Relaxed structures: I41/a ZrGeO4(001) on Pnna GeAsSe(001)

2 cells of ZrGeO4(001) on 1 of GeAsSe(001), with [100] along [100]; the film is strained by +4.6% and +4.6% in the plane and −3.5% along its normal. The learned potential PET-MAD placed the film on the substrate, for up to three pairs of terminations. DFT then relaxed up to 6 Å on each side of the interface, with the rest of the substrate held and the rest of the film rigid, and the same atoms of each slab alone.

The strained slab of I41/a ZrGeO4(001) alone (14 Ge, 56 O and 14 Zr atoms), relaxed in r2SCAN+rVV10:
84
Lattice="5.0911 0 0 0 10.1889 0 0 0 30.24" pbc="T T F"
O 0.003 1.058 6.662
O 2.533 4.009 6.661
O 0.003 6.152 6.662
O 2.533 9.104 6.662
Ge 3.814 5.08 7.328
Ge 3.814 10.175 7.328
Zr 1.268 2.534 7.56
Zr 1.268 7.628 7.56
O 2.901 1.319 8.207
O 4.728 3.748 8.207
O 2.901 6.413 8.207
O 4.728 8.842 8.207
O 0.427 1.374 9.245
O 2.109 3.692 9.246
O 0.427 6.468 9.245
O 2.109 8.787 9.246
Zr 3.814 2.533 10.005
Ge 1.269 5.081 10.024
Zr 3.814 7.627 10.005
Ge 1.269 10.175 10.024
O 2.65 0.816 10.84
O 4.979 4.251 10.84
O 2.65 5.91 10.839
O 4.979 9.346 10.84
O 4.993 1.718 11.726
O 2.636 3.349 11.727
O 4.993 6.813 11.726
O 2.636 8.443 11.727
Ge 1.268 2.533 12.576
Zr 3.815 5.079 12.572
Ge 1.268 7.627 12.576
Zr 3.815 10.173 12.572
O 2.099 1.172 13.421
O 0.434 3.89 13.422
O 2.099 6.266 13.421
O 0.434 8.985 13.422
O 4.644 1.171 14.271
O 2.98 3.89 14.271
O 4.644 6.265 14.271
O 2.98 8.985 14.271
Ge 3.814 2.532 15.117
Zr 1.268 5.081 15.121
Ge 3.814 7.627 15.117
Zr 1.268 10.175 15.121
O 2.449 1.718 15.966
O 0.091 3.347 15.965
O 2.449 6.813 15.966
O 0.091 8.441 15.965
O 0.09 0.801 16.821
O 2.448 4.266 16.82
O 0.09 5.896 16.821
O 2.448 9.36 16.82
Zr 1.269 2.532 17.666
Ge 3.814 5.08 17.67
Zr 1.269 7.626 17.666
Ge 3.814 10.174 17.67
O 2.98 1.343 18.517
O 4.644 3.719 18.515
O 2.98 6.437 18.517
O 4.644 8.813 18.515
O 0.429 1.369 19.399
O 2.104 3.696 19.401
O 0.429 6.463 19.399
O 2.104 8.79 19.401
Zr 3.813 2.533 20.236
Ge 1.268 5.08 20.211
Zr 3.813 7.627 20.236
Ge 1.268 10.175 20.211
O 2.651 0.829 20.997
O 4.976 4.239 20.995
O 2.651 5.923 20.997
O 4.976 9.333 20.995
O 5.022 1.619 22.034
O 2.603 3.448 22.034
O 5.022 6.713 22.034
O 2.603 8.543 22.034
Zr 3.813 5.079 22.675
Zr 3.813 10.173 22.675
Ge 1.267 2.534 22.912
Ge 1.267 7.628 22.912
O 2.338 1.255 23.581
O 0.196 3.813 23.582
O 2.338 6.349 23.581
O 0.196 8.907 23.582
